Relaxed structures: V(110) on ZrO2(001) (tetragonal zirconia structure)

The metal film is strained to fit the substrate, and the learned potential PET-MAD placed it. DFT then relaxed the substrate's upper half and the film's two nearest planes, with the rest of the film rigid.

The substrate's slab alone (40 O and 20 Zr atoms), relaxed in r2SCAN+rVV10:
60
Lattice="3.5935 3.5935 0 -7.187 10.7805 0 0 0 28.6385" pbc="T T F"
O -1.832 3.592 5.5
O 1.761 3.592 5.5
O -1.832 7.185 5.5
O -5.426 10.779 5.5
O -1.832 10.779 5.5
Zr -0.037 3.592 6.444
Zr 3.556 3.592 6.444
Zr -3.631 7.185 6.444
Zr -0.037 7.185 6.444
Zr -3.631 10.779 6.444
O -0.031 1.795 7.387
O -0.031 5.389 7.387
O -3.624 8.982 7.387
O -0.031 8.982 7.387
O -3.624 12.576 7.387
O -1.819 3.592 8.101
O 1.775 3.592 8.101
O -1.818 7.186 8.101
O -5.412 10.779 8.101
O -1.819 10.779 8.101
Zr -1.796 5.389 9.085
Zr 1.798 5.389 9.085
Zr -5.389 8.983 9.085
Zr -1.796 8.983 9.085
Zr -5.389 12.576 9.085
O 0 1.797 10.118
O -3.594 5.39 10.118
O 0 5.39 10.118
O -3.593 8.984 10.118
O -3.593 12.577 10.118
O -1.798 3.593 10.73
O 1.796 3.593 10.73
O -1.798 7.187 10.73
O -5.391 10.78 10.73
O -1.798 10.78 10.73
Zr -0.001 3.588 11.728
Zr -3.595 7.181 11.728
Zr -0.001 7.181 11.728
Zr -3.595 10.775 11.728
Zr -3.595 14.368 11.728
O -0.005 1.791 12.699
O -0.005 5.385 12.699
O -3.599 8.978 12.699
O -0.005 8.978 12.699
O -3.599 12.572 12.699
O -1.808 3.587 13.439
O 1.786 3.587 13.439
O -1.808 7.181 13.439
O -5.401 10.774 13.439
O -1.808 10.774 13.439
Zr 1.777 1.79 14.374
Zr -1.816 5.384 14.374
Zr 1.777 5.384 14.374
Zr -5.41 8.977 14.374
Zr -1.816 8.977 14.374
O -0.018 1.79 15.314
O -0.018 5.384 15.314
O -3.611 8.977 15.314
O -0.018 8.977 15.314
O -3.611 12.571 15.314

The strained film alone (40 V atoms), relaxed in r2SCAN+rVV10:
40
Lattice="3.5935 3.5935 0 -7.187 10.7805 0 0 0 28.6385" pbc="T T F"
V 1.403 2.905 17.779
V -0.753 4.342 17.779
V 2.122 5.42 17.779
V -2.909 5.78 17.779
V -0.034 6.858 17.779
V -2.19 8.295 17.779
V -4.346 9.733 17.779
V -1.472 10.811 17.779
V -6.502 11.17 17.779
V -3.628 12.248 17.779
V -0.035 2.365 19.704
V 2.84 3.443 19.704
V -2.191 3.803 19.704
V 0.684 4.881 19.704
V -1.472 6.318 19.704
V -3.628 7.755 19.704
V -0.754 8.833 19.704
V -5.785 9.193 19.704
V -2.91 10.271 19.704
V -5.066 11.708 19.704
V 1.402 2.904 21.742
V -0.754 4.342 21.742
V 2.121 5.42 21.742
V -2.91 5.779 21.742
V -0.035 6.857 21.742
V -2.191 8.294 21.742
V -4.347 9.732 21.742
V -1.472 10.81 21.742
V -6.503 11.169 21.742
V -3.629 12.247 21.742
V -0.035 2.365 23.846
V 2.84 3.443 23.846
V -2.191 3.803 23.846
V 0.684 4.881 23.846
V -1.472 6.318 23.846
V -3.629 7.755 23.846
V -0.754 8.833 23.846
V -5.785 9.193 23.846
V -2.91 10.271 23.846
V -5.066 11.708 23.846
